Relaxed structures from a DFT study of an adlayer of EtCp on Si-terminated IrSi(011) (axes b < a < c)

They can include metastable forms and reference structures, such as a clean host or a free molecule. Learned potentials proposed many of the starting structures, and made any amorphous part.

A slab (C42H54Ir48Si48), relaxed in rev-vdW-DF2 with the first 48 atoms held:
192
Lattice="13.176 0 0 -5.5698 11.9409 0 0 0 27.5" pbc="T T F"
Si 6.923 2.416 6
Si -0.296 2.818 6
Si 2.237 5.401 6
Si 8.194 5.803 6
Si -2.449 8.386 6
Si 3.507 8.788 6
Si 6.04 11.371 6
Si -1.179 11.774 6
Ir 0.398 0.6 6.788
Ir 4.62 2.107 6.788
Ir 8.888 3.585 6.788
Ir -0.066 5.092 6.788
Ir 4.201 6.571 6.788
Ir 8.423 8.078 6.788
Ir -0.485 9.556 6.788
Ir 3.737 11.063 6.788
Ir 6.696 0.194 7.05
Ir 10.963 1.672 7.05
Ir 2.009 3.179 7.05
Ir 6.277 4.657 7.05
Ir -2.677 6.164 7.05
Ir 1.59 7.643 7.05
Ir 5.812 9.15 7.05
Ir -3.096 10.628 7.05
Si 2.703 0.961 7.837
Si 8.66 1.364 7.837
Si 11.193 3.947 7.837
Si 3.973 4.349 7.837
Si 6.506 6.932 7.837
Si -0.713 7.334 7.837
Si 1.82 9.917 7.837
Si 7.777 10.319 7.837
Si 12.434 0.724 8.916
Si 5.215 1.126 8.916
Si 7.747 3.709 8.916
Si 0.528 4.111 8.916
Si 3.061 6.694 8.916
Si 9.018 7.096 8.916
Si -1.625 9.68 8.916
Si 4.331 10.082 8.916
Ir 10.131 0.415 9.704
Ir 1.222 1.894 9.704
Ir 5.444 3.401 9.704
Ir 9.712 4.879 9.704
Ir 0.758 6.386 9.704
Ir 5.025 7.864 9.704
Ir -3.929 9.371 9.704
Ir 0.339 10.849 9.704
Ir 7.509 1.5 9.885
Ir -1.377 2.955 9.886
Ir 2.842 4.514 9.935
Ir 7.136 5.96 9.883
Ir -1.858 7.478 9.924
Ir 2.432 8.925 9.881
Ir 6.627 10.457 9.898
Ir -2.258 11.916 9.889
Si 3.522 2.246 10.697
Si 9.511 2.635 10.698
Si -1.207 5.261 10.687
Si 4.875 5.626 10.662
Si 7.31 8.242 10.713
Si 0.154 8.617 10.69
Si 2.619 11.22 10.693
Si -4.536 11.578 10.716
Si 0.061 1.994 11.907
Si 6.02 2.419 11.924
Si 8.593 5.022 11.904
Si 1.3 5.403 11.87
Si 3.888 7.975 11.918
Si -3.33 8.446 11.921
Si -0.792 11.009 11.941
Si 5.137 11.378 11.938
Ir 2.091 3.166 12.4
Ir 6.228 4.747 12.445
Ir 6.809 0.215 12.455
Ir 10.906 1.763 12.496
Ir 1.533 7.746 12.496
Ir 5.915 9.136 12.5
Ir -3.132 10.761 12.54
Ir -0.579 4.204 12.641
Ir 3.532 5.687 12.62
Ir -2.583 6.218 12.579
Ir 8.289 2.77 12.678
Ir 7.954 7.229 12.714
Ir -1.063 8.76 12.655
Ir 3.229 10.181 12.688
Ir 7.401 11.695 12.686
Ir 4.099 1.266 12.755
Si 10.292 3.908 13.523
Si -0.301 6.509 13.536
Si 5.695 6.86 13.506
Si 9.006 0.579 13.598
Si 1.745 0.93 13.596
Si 4.324 3.555 13.583
Si 8.15 9.506 13.646
Si 0.954 9.906 13.599
C 3.703 5.83 14.776
C -2.494 6.196 14.792
H 2.746 6.318 15.005
H 1.293 2.62 15.118
H -3.195 6.984 15.098
C 10.273 4.791 15.237
C 4.934 6.593 15.25
C 3.854 4.417 15.323
C -1.051 6.392 15.313
C 1.474 1.56 15.413
H 4.241 10.268 15.403
H -0.843 11.813 15.355
H 7.76 0.05 15.495
C 8.823 0.351 15.502
H -2.161 8.979 15.521
H -0.25 9.224 15.483
C 0.532 10.007 15.497
H 8.171 3.198 15.631
H 2.911 3.945 15.629
C 8.096 9.674 15.584
H 9.268 4.762 15.677
H 4.725 7.591 15.661
H 2.948 8.427 15.711
H 5.845 9.487 15.683
H -5.006 10.776 15.693
H 3.709 1.616 15.818
H -0.885 7.337 15.851
C 4.177 11.217 15.931
C -0.083 11.293 15.932
H 12.509 1.183 16.099
C -1.783 4.297 16.072
C -0.748 5.169 16.117
C 6.794 9.186 16.105
C 2.717 1.407 16.211
C 5.58 5.684 16.233
C 0.393 1.15 16.35
C 4.908 4.518 16.369
H 1.371 5.359 16.356
H 1.615 7.56 16.434
H -2.52 10.44 16.4
C 9.031 1.44 16.493
H 11.402 3.306 16.53
C -4.071 9.004 16.461
C -2.626 9.343 16.463
C 8.152 2.639 16.587
C 2.294 8.417 16.604
C 1.489 9.667 16.598
H 7.11 2.284 16.652
H 6.444 5.972 16.829
C 0.501 4.978 16.918
C 4.894 11.647 17.003
H 0.667 3.898 17.078
C 7.014 8.344 17.147
C 0.429 11.632 17.148
H 4.973 2.523 17.176
C 10.004 1.034 17.363
C 8.44 8.215 17.358
C 2.394 0.962 17.452
C 5.027 3.567 17.518
H 5.67 11.083 17.517
C 0.944 0.856 17.568
C 1.391 10.629 17.562
H 5.734 0.568 17.738
H 7.916 4.488 17.729
C -1.888 8.827 17.695
H -0.822 9.088 17.675
C 8.473 3.542 17.777
H 9.54 3.799 17.818
H 3.655 7.226 17.812
H -1.975 7.733 17.791
H 6.247 7.867 17.756
C 3.117 8.184 17.866
H 5.995 3.701 18.015
H 3.854 8.989 18.007
H 2.916 3.705 18.101
H 10.356 1.6 18.227
H 0.256 6.763 18.173
H 8.901 7.637 18.159
H 3.097 0.741 18.257
C 0.429 5.682 18.283
C 3.912 3.823 18.548
H 1.952 10.655 18.496
H -2.32 9.271 18.606
H 12.346 0.657 18.744
H 8.218 3.043 18.726
H 1.364 5.544 18.845
H 2.471 8.158 18.757
H 7.905 10.335 18.827
C 0.257 0.575 18.871
H -0.399 5.27 18.879
H 3.996 4.843 18.952
H 3.988 3.112 19.385
C -4.957 11.157 19.485
H 0.545 1.373 19.583
H -3.872 11.061 19.64
H 7.728 11.028 20.461

A slab (C42H54Ir48Si48), relaxed in rev-vdW-DF2 with the first 48 atoms held:
192
Lattice="13.176 0 0 -5.5698 11.9409 0 0 0 27.5" pbc="T T F"
Si 6.923 2.416 6
Si -0.296 2.818 6
Si 2.237 5.401 6
Si 8.194 5.803 6
Si -2.449 8.386 6
Si 3.507 8.788 6
Si 6.04 11.371 6
Si -1.179 11.774 6
Ir 0.398 0.6 6.788
Ir 4.62 2.107 6.788
Ir 8.888 3.585 6.788
Ir -0.066 5.092 6.788
Ir 4.201 6.571 6.788
Ir 8.423 8.078 6.788
Ir -0.485 9.556 6.788
Ir 3.737 11.063 6.788
Ir 6.696 0.194 7.05
Ir 10.963 1.672 7.05
Ir 2.009 3.179 7.05
Ir 6.277 4.657 7.05
Ir -2.677 6.164 7.05
Ir 1.59 7.643 7.05
Ir 5.812 9.15 7.05
Ir -3.096 10.628 7.05
Si 2.703 0.961 7.837
Si 8.66 1.364 7.837
Si 11.193 3.947 7.837
Si 3.973 4.349 7.837
Si 6.506 6.932 7.837
Si -0.713 7.334 7.837
Si 1.82 9.917 7.837
Si 7.777 10.319 7.837
Si 12.434 0.724 8.916
Si 5.215 1.126 8.916
Si 7.747 3.709 8.916
Si 0.528 4.111 8.916
Si 3.061 6.694 8.916
Si 9.018 7.096 8.916
Si -1.625 9.68 8.916
Si 4.331 10.082 8.916
Ir 10.131 0.415 9.704
Ir 1.222 1.894 9.704
Ir 5.444 3.401 9.704
Ir 9.712 4.879 9.704
Ir 0.758 6.386 9.704
Ir 5.025 7.864 9.704
Ir -3.929 9.371 9.704
Ir 0.339 10.849 9.704
Ir 7.51 1.503 9.882
Ir -1.377 2.967 9.92
Ir 2.825 4.492 9.895
Ir 7.117 5.951 9.887
Ir -1.862 7.48 9.894
Ir 2.433 8.935 9.898
Ir 6.627 10.454 9.893
Ir -2.253 11.919 9.88
Si 3.498 2.283 10.69
Si 9.501 2.647 10.7
Si -1.206 5.285 10.687
Si 4.823 5.628 10.71
Si 7.302 8.236 10.727
Si 0.148 8.603 10.729
Si 2.618 11.228 10.708
Si -4.554 11.595 10.692
Si 0.087 2.064 11.861
Si 6.053 2.482 11.916
Si 8.6 5.061 11.915
Si 1.38 5.462 11.93
Si 3.927 8.022 11.936
Si -3.299 8.423 11.927
Si -0.75 10.993 11.924
Si 5.17 11.405 11.908
Ir 6.828 0.25 12.481
Ir 10.957 1.759 12.532
Ir 2.131 3.208 12.519
Ir 6.267 4.817 12.497
Ir -2.548 6.198 12.539
Ir 1.585 7.791 12.537
Ir 5.951 9.197 12.52
Ir -3.094 10.756 12.472
Ir -0.547 4.25 12.63
Ir 4.158 1.257 12.663
Ir 8.329 2.814 12.69
Ir 3.639 5.779 12.714
Ir 7.955 7.254 12.749
Ir -1.033 8.762 12.726
Ir 3.253 10.22 12.715
Ir 7.465 11.747 12.711
Si 1.841 0.978 13.383
Si 8.984 0.583 13.564
Si 4.369 3.574 13.576
Si 10.306 3.984 13.572
Si -0.323 6.543 13.596
Si 5.65 6.949 13.612
Si 8.171 9.551 13.575
Si 0.955 9.973 13.619
C 10.987 1.725 14.707
H 11.98 1.324 14.937
C 9.838 0.861 15.269
H 4.503 1.991 15.337
C 10.753 3.133 15.281
C 4.577 3.092 15.449
H 3.474 8.182 15.423
H -0.369 5.059 15.466
C -0.173 6.147 15.489
C 5.336 6.912 15.515
C 8.36 9.722 15.512
C 0.659 10.136 15.512
H -1.154 11.503 15.471
H 4.843 5.926 15.594
H 4.573 11.808 15.64
H 6.837 3.195 15.709
H -1.503 3.607 15.665
H 0.12 9.177 15.681
H -2.555 9.592 15.704
H 2.081 6.015 15.801
C 4.422 8.003 15.926
H 8.061 8.72 15.858
C -3.461 10.178 15.857
H 6.393 10.802 15.862
C 7.479 10.84 15.922
C -0.224 11.247 15.972
C 5.856 3.467 16.101
C 1.131 6.423 16.143
H -2.232 6.926 16.102
H 2.456 3.554 16.167
C 9.186 1.72 16.288
H 0.421 2.05 16.337
C 9.701 2.97 16.322
C 3.528 3.647 16.347
C -1.162 6.896 16.312
H 7.335 6.355 16.443
H 2.647 9.516 16.435
C -3.544 11.447 16.377
C -4.928 11.862 16.439
C 6.479 7.027 16.454
C 1.803 10.19 16.461
H 2.859 0.11 16.727
H 8.576 4.723 16.786
H 8.383 1.353 16.926
C 0.185 1.221 17.036
C 4.973 8.666 16.981
H 12.265 1.213 17.145
C 0.285 11.796 17.116
C 5.572 4.154 17.24
C 0.915 7.222 17.223
C 9.344 4.081 17.26
C -0.507 7.534 17.328
C 6.245 8.047 17.334
C 4.129 4.28 17.399
H 10.227 4.734 17.388
C 1.554 11.136 17.402
H 4.437 1.418 17.544
H 4.544 9.519 17.512
H 6.296 4.571 17.939
H 8.95 7.479 17.909
H 1.679 7.6 17.903
C 5.222 0.838 18.054
H -2.122 8.686 18.124
H 7.478 9.533 18.229
H 1.929 1.637 18.296
H 2.188 11.366 18.262
C 0.838 1.529 18.39
H 5.975 1.575 18.378
H 2.384 4.995 18.398
C -1.089 8.412 18.391
H -0.512 9.351 18.428
H 7.954 2.979 18.542
C 3.474 4.981 18.549
C 7.11 8.516 18.464
C 8.859 3.597 18.628
H 3.805 6.037 18.559
H 0.446 2.471 18.8
C 8.288 7.6 18.781
H -1.759 11.414 19.019
H 0.638 0.726 19.116
H 9.635 2.989 19.117
H 7.94 6.599 19.076
C 4.628 0.156 19.297
H 8.625 4.444 19.289
H 6.478 8.638 19.363
H 8.895 8.006 19.604
H -1.669 6.83 19.78
C -1.064 7.75 19.776
H -0.18 11.508 19.831
H 3.448 3.297 19.937
C 3.809 4.336 19.901
H 4.228 0.904 19.997
H 4.895 4.318 20.079
H -0.038 7.475 20.065
H -1.462 8.428 20.545
H 3.341 4.888 20.728

A slab (C56H72Ir48Si48), relaxed in rev-vdW-DF2 with the first 48 atoms held:
224
Lattice="13.176 0 0 -5.5698 11.9409 0 0 0 27.5" pbc="T T F"
Si 6.923 2.416 6
Si -0.296 2.818 6
Si 2.237 5.401 6
Si 8.194 5.803 6
Si -2.449 8.386 6
Si 3.507 8.788 6
Si 6.04 11.371 6
Si -1.179 11.774 6
Ir 0.398 0.6 6.788
Ir 4.62 2.107 6.788
Ir 8.888 3.585 6.788
Ir -0.066 5.092 6.788
Ir 4.201 6.571 6.788
Ir 8.423 8.078 6.788
Ir -0.485 9.556 6.788
Ir 3.737 11.063 6.788
Ir 6.696 0.194 7.05
Ir 10.963 1.672 7.05
Ir 2.009 3.179 7.05
Ir 6.277 4.657 7.05
Ir -2.677 6.164 7.05
Ir 1.59 7.643 7.05
Ir 5.812 9.15 7.05
Ir -3.096 10.628 7.05
Si 2.703 0.961 7.837
Si 8.66 1.364 7.837
Si 11.193 3.947 7.837
Si 3.973 4.349 7.837
Si 6.506 6.932 7.837
Si -0.713 7.334 7.837
Si 1.82 9.917 7.837
Si 7.777 10.319 7.837
Si 12.434 0.724 8.916
Si 5.215 1.126 8.916
Si 7.747 3.709 8.916
Si 0.528 4.111 8.916
Si 3.061 6.694 8.916
Si 9.018 7.096 8.916
Si -1.625 9.68 8.916
Si 4.331 10.082 8.916
Ir 10.131 0.415 9.704
Ir 1.222 1.894 9.704
Ir 5.444 3.401 9.704
Ir 9.712 4.879 9.704
Ir 0.758 6.386 9.704
Ir 5.025 7.864 9.704
Ir -3.929 9.371 9.704
Ir 0.339 10.849 9.704
Ir 7.511 1.509 9.884
Ir -1.365 2.967 9.885
Ir 2.825 4.492 9.89
Ir 7.122 5.958 9.893
Ir -1.863 7.478 9.882
Ir 2.439 8.937 9.885
Ir 6.628 10.462 9.897
Ir -2.248 11.927 9.884
Si 3.484 2.286 10.722
Si 9.531 2.633 10.701
Si -1.18 5.26 10.71
Si 4.821 5.63 10.72
Si 7.276 8.26 10.733
Si 0.158 8.602 10.7
Si 2.618 11.236 10.704
Si -4.547 11.603 10.707
Si 0.148 2.07 11.947
Si 6.052 2.49 11.923
Si 8.616 5.055 11.909
Si 3.955 8.026 11.949
Si -3.317 8.47 11.921
Si -0.74 11.025 11.923
Si 5.188 11.44 11.936
Si 1.38 5.469 11.951
Ir 6.853 0.263 12.499
Ir 10.961 1.84 12.516
Ir 2.166 3.246 12.544
Ir 6.277 4.817 12.49
Ir -2.53 6.243 12.479
Ir 1.588 7.798 12.508
Ir -3.088 10.806 12.482
Ir 5.966 9.21 12.581
Ir 4.159 1.271 12.701
Ir 8.33 2.802 12.672
Ir -0.541 4.264 12.708
Ir 3.667 5.796 12.734
Ir 7.963 7.245 12.704
Ir -1.043 8.778 12.674
Ir 3.272 10.218 12.678
Ir 7.462 11.771 12.708
Si 9.075 0.597 13.596
Si 1.87 1.007 13.639
Si 4.377 3.584 13.635
Si 10.302 4.031 13.574
Si -0.318 6.585 13.611
Si 8.199 9.581 13.603
Si 0.961 9.979 13.564
Si 5.677 6.975 13.66
H 6.887 2.423 15.014
H -0.593 1.929 15.072
H -2.195 9.292 15.118
H 5.649 10.843 15.126
H 8.85 3.489 15.348
C 9.31 0.116 15.444
C 9.711 4.183 15.418
H 3.309 6.049 15.364
H 8.611 8.165 15.417
C 8.731 9.269 15.446
C 1.424 0.974 15.521
H 4.272 2.09 15.46
C 4.761 3.086 15.489
H 1.368 4.645 15.461
H -1.153 5.448 15.46
H 5.979 5.579 15.51
H 8.482 6.094 15.515
C -0.318 6.182 15.492
H -0.158 9.207 15.481
C 0.644 9.973 15.453
H 3.031 11.199 15.461
C 5.527 6.591 15.572
H -4.488 11.859 15.576
C 6.229 2.947 15.708
C 0.247 1.859 15.761
C -3.02 9.541 15.783
C 5.094 11.522 15.774
C 4.084 6.562 15.932
H 2.363 8.571 15.899
H -0.612 11.813 15.941
C 0.87 5.443 16.011
C 9.248 5.48 15.988
C 1.787 9.43 16.228
C 0.211 11.161 16.233
H 11.188 2.73 16.317
C 10.676 3.677 16.42
C 8.977 0.976 16.606
C -0.645 7.138 16.582
H -1.501 7.807 16.564
C 7.992 9.81 16.619
C 2.293 1.218 16.713
H 8.031 1.495 16.715
C 4.295 3.794 16.708
C 6.142 7.381 16.664
H 6.912 9.779 16.712
H 7.21 7.507 16.788
H 3.219 0.683 16.91
C 6.554 3.512 16.906
H 3.251 4.01 16.91
C 11.027 0.049 16.998
C 0.408 2.485 16.953
C -2.951 10.077 17.031
C 3.903 7.302 17.058
C 9.835 5.67 17.209
H 7.555 3.58 17.333
C 1.124 5.87 17.274
H -0.27 3.196 17.416
C 1.939 10.164 17.361
C 0.947 11.233 17.383
C 9.97 0.891 17.538
C 10.738 4.553 17.454
C 5.168 7.815 17.527
H 6.401 11.797 17.505
C 1.648 2.063 17.571
C 5.349 4.001 17.557
C 0.188 6.927 17.64
H 2.961 7.473 17.572
C -4.298 10.24 17.567
H -2.027 10.331 17.554
H 1.905 5.488 17.932
H 8.918 7.5 17.872
H 2.703 10.016 18.126
H 5.583 0.995 18.245
C 9.609 6.729 18.242
H -1.81 4.464 18.342
H -2.614 7.247 18.442
C 6.335 0.242 18.523
H 5.423 9.718 18.45
H 7.272 0.795 18.7
H 5.725 5.638 18.843
C 5.261 8.669 18.761
C 10.015 1.505 18.904
C 5.319 4.617 18.923
C -4.621 10.785 18.927
H -4.475 11.877 18.914
H 4.087 2.01 18.995
H 10.931 2.118 18.995
H 9.169 2.201 19.028
C 1.984 2.48 18.971
H 2.127 3.577 18.998
C 0.163 7.605 18.976
H -0.605 8.397 18.97
H 1.127 8.123 19.139
H 7.488 10.621 19.139
H 4.272 4.733 19.251
H 7.32 8.217 19.29
H 4.275 8.663 19.258
H 8.085 5.703 19.414
H 3.063 0.701 19.612
C 3.19 1.792 19.586
H 1.086 2.305 19.595
C 9.088 6.125 19.554
H 7.171 3.721 19.672
H -0.577 10.921 19.702
C 6.333 8.258 19.767
C 0.366 11.474 19.823
H 9.746 5.315 19.906
H -2.7 10.358 19.885
H 5.313 11.732 19.95
C 10.011 0.46 20.029
C 6.123 3.846 19.979
H -1.062 6.145 20.05
H 3.538 11.774 19.986
C -0.083 6.638 20.142
H -3.916 9.094 20.124
C -3.772 10.18 20.051
H 1.135 10.748 20.131
H 5.711 2.844 20.157
H 0.685 5.849 20.172
H 6.123 7.266 20.191
H 9.032 6.878 20.353
H 5.805 0.254 20.645
H 3.365 2.137 20.616
H 6.389 8.975 20.601
H 6.123 4.387 20.938
H 10.046 0.944 21.016
H -4.036 10.625 21.023
H -0.059 7.167 21.106

A slab (C56H72Ir48Si48), relaxed in rev-vdW-DF2 with the first 48 atoms held:
224
Lattice="13.176 0 0 -5.5698 11.9409 0 0 0 27.5" pbc="T T F"
Si 6.923 2.416 6
Si -0.296 2.818 6
Si 2.237 5.401 6
Si 8.194 5.803 6
Si -2.449 8.386 6
Si 3.507 8.788 6
Si 6.04 11.371 6
Si -1.179 11.774 6
Ir 0.398 0.6 6.788
Ir 4.62 2.107 6.788
Ir 8.888 3.585 6.788
Ir -0.066 5.092 6.788
Ir 4.201 6.571 6.788
Ir 8.423 8.078 6.788
Ir -0.485 9.556 6.788
Ir 3.737 11.063 6.788
Ir 6.696 0.194 7.05
Ir 10.963 1.672 7.05
Ir 2.009 3.179 7.05
Ir 6.277 4.657 7.05
Ir -2.677 6.164 7.05
Ir 1.59 7.643 7.05
Ir 5.812 9.15 7.05
Ir -3.096 10.628 7.05
Si 2.703 0.961 7.837
Si 8.66 1.364 7.837
Si 11.193 3.947 7.837
Si 3.973 4.349 7.837
Si 6.506 6.932 7.837
Si -0.713 7.334 7.837
Si 1.82 9.917 7.837
Si 7.777 10.319 7.837
Si 12.434 0.724 8.916
Si 5.215 1.126 8.916
Si 7.747 3.709 8.916
Si 0.528 4.111 8.916
Si 3.061 6.694 8.916
Si 9.018 7.096 8.916
Si -1.625 9.68 8.916
Si 4.331 10.082 8.916
Ir 10.131 0.415 9.704
Ir 1.222 1.894 9.704
Ir 5.444 3.401 9.704
Ir 9.712 4.879 9.704
Ir 0.758 6.386 9.704
Ir 5.025 7.864 9.704
Ir -3.929 9.371 9.704
Ir 0.339 10.849 9.704
Ir 7.512 1.51 9.887
Ir -1.365 2.969 9.89
Ir 2.827 4.497 9.889
Ir 7.124 5.956 9.889
Ir -1.861 7.48 9.887
Ir 2.438 8.939 9.89
Ir 6.63 10.467 9.889
Ir -2.249 11.927 9.889
Si 3.489 2.286 10.717
Si 9.529 2.634 10.715
Si -1.191 5.268 10.716
Si 4.834 5.626 10.719
Si 7.292 8.257 10.717
Si 0.156 8.605 10.714
Si 2.612 11.238 10.716
Si -4.539 11.596 10.719
Si 0.146 2.074 11.938
Si 6.058 2.504 11.928
Si 8.63 5.061 11.923
Si 1.375 5.491 11.938
Si 3.949 8.045 11.938
Si -3.315 8.474 11.928
Si -0.743 11.032 11.923
Si 5.178 11.462 11.938
Ir 6.85 0.278 12.513
Ir 10.964 1.853 12.533
Ir 2.167 3.259 12.523
Ir 6.281 4.834 12.512
Ir -2.523 6.248 12.513
Ir 1.591 7.823 12.533
Ir 5.97 9.229 12.523
Ir -3.092 10.804 12.513
Ir 4.16 1.283 12.701
Ir 8.331 2.816 12.69
Ir -0.532 4.272 12.703
Ir 3.652 5.807 12.709
Ir 7.963 7.253 12.701
Ir -1.042 8.786 12.69
Ir 3.271 10.242 12.703
Ir 7.455 11.778 12.709
Si 9.065 0.62 13.618
Si 1.873 1.008 13.618
Si 4.38 3.603 13.611
Si 10.319 4.032 13.595
Si -0.307 6.59 13.618
Si 5.677 6.978 13.618
Si 8.183 9.574 13.611
Si 0.946 10.002 13.595
H -0.393 2.42 14.965
H 3.412 8.392 14.966
H 6.845 2.463 15.089
H -2.528 8.437 15.09
H 2.037 5.261 15.182
H 5.841 11.233 15.182
H 8.957 3.399 15.408
H -0.414 9.367 15.409
H 4.691 0.037 15.527
C 9.323 0.164 15.482
C 1.376 1.087 15.482
H 4.201 2.213 15.521
C 4.723 3.193 15.475
C 9.788 4.135 15.453
H -0.629 5.182 15.482
H 8.497 6.011 15.528
C -0.05 6.134 15.482
C 5.18 7.057 15.482
H 8.005 8.184 15.521
C 8.525 9.165 15.475
C 0.415 10.104 15.453
H 3.175 11.152 15.482
H 0.849 0.109 15.555
H 4.652 6.08 15.555
C 0.41 2.205 15.668
C 6.179 3.028 15.742
C 4.215 8.175 15.669
C -3.194 9.001 15.743
C 1.371 5.833 15.828
C 5.175 11.804 15.829
C 9.26 5.41 16.021
C -0.114 11.378 16.021
H 11.325 2.749 16.381
H 1.955 8.721 16.381
C 10.765 3.67 16.468
C 1.393 9.641 16.467
C 8.841 0.959 16.643
C 4.247 4.001 16.628
C -0.532 6.93 16.643
C 8.049 9.972 16.628
C 2.262 1.19 16.674
H 7.825 1.329 16.735
C 6.066 7.159 16.674
H -1.547 7.301 16.735
C 0.691 2.844 16.834
H 3.205 4.26 16.784
C 4.496 8.813 16.836
H 7.006 10.23 16.784
H 3.045 0.469 16.901
C 6.488 3.645 16.915
H 6.849 6.438 16.9
C -2.886 9.618 16.916
C 11.011 0.371 17.061
C 1.639 6.342 17.06
H 0.158 3.701 17.241
H 3.963 9.671 17.243
C 9.803 5.607 17.26
C 0.429 11.577 17.259
H 7.479 3.692 17.371
H -1.895 9.665 17.373
C 1.805 2.185 17.493
C 5.278 4.213 17.498
C 10.757 4.534 17.512
C 5.609 8.153 17.494
C -4.097 10.184 17.499
C 1.385 10.505 17.512
H 11.969 0.323 17.583
C 9.819 1.025 17.59
H 2.597 6.293 17.582
C 0.447 6.997 17.589
H 4.927 1.382 17.9
H 8.732 7.353 17.901
C 5.665 0.667 18.293
C 9.471 6.638 18.293
H -1.816 4.45 18.418
H 1.988 10.422 18.418
H 6.567 1.261 18.528
H -2.803 7.232 18.527
C 2.241 2.539 18.882
H 2.648 3.566 18.888
C 5.212 4.852 18.852
H 5.888 5.721 18.878
C 6.047 8.506 18.883
H 6.454 9.533 18.89
C -4.164 10.824 18.852
H -3.489 11.694 18.878
C 9.724 1.595 18.972
H 8.841 2.251 19.045
H 4.198 5.253 19.018
C 0.353 7.568 18.97
H -0.528 8.227 19.043
H -5.178 11.224 19.018
H 3.064 1.879 19.196
H 10.604 2.232 19.166
H 6.869 7.845 19.196
H 1.235 8.203 19.165
H 8.054 5.403 19.412
H -1.324 11.372 19.408
C 5.158 0.018 19.589
H 0.283 3.165 19.629
C 8.966 5.99 19.591
H 4.089 9.132 19.631
C 1.093 2.472 19.901
H 6.596 3.481 19.852
H -0.627 5.864 19.926
C 4.899 8.439 19.902
H -2.779 9.455 19.853
H 3.18 11.828 19.927
C 9.655 0.502 20.048
H 0.663 1.461 19.955
C 5.591 3.906 20
H 9.719 5.307 20.014
H 1.148 5.8 19.985
C 0.28 6.476 20.048
H 4.469 7.428 19.957
C -3.785 9.879 20
H 0.339 11.275 20.013
H 4.955 11.77 19.984
H 4.884 3.068 20.076
H 8.685 9.041 20.077
H 4.932 0.776 20.355
H 8.741 6.749 20.356
H 1.446 2.749 20.906
H 5.253 8.715 20.907
H 5.593 4.442 20.961
H -3.784 10.416 20.961
H 9.638 0.939 21.058
H 0.264 6.914 21.057
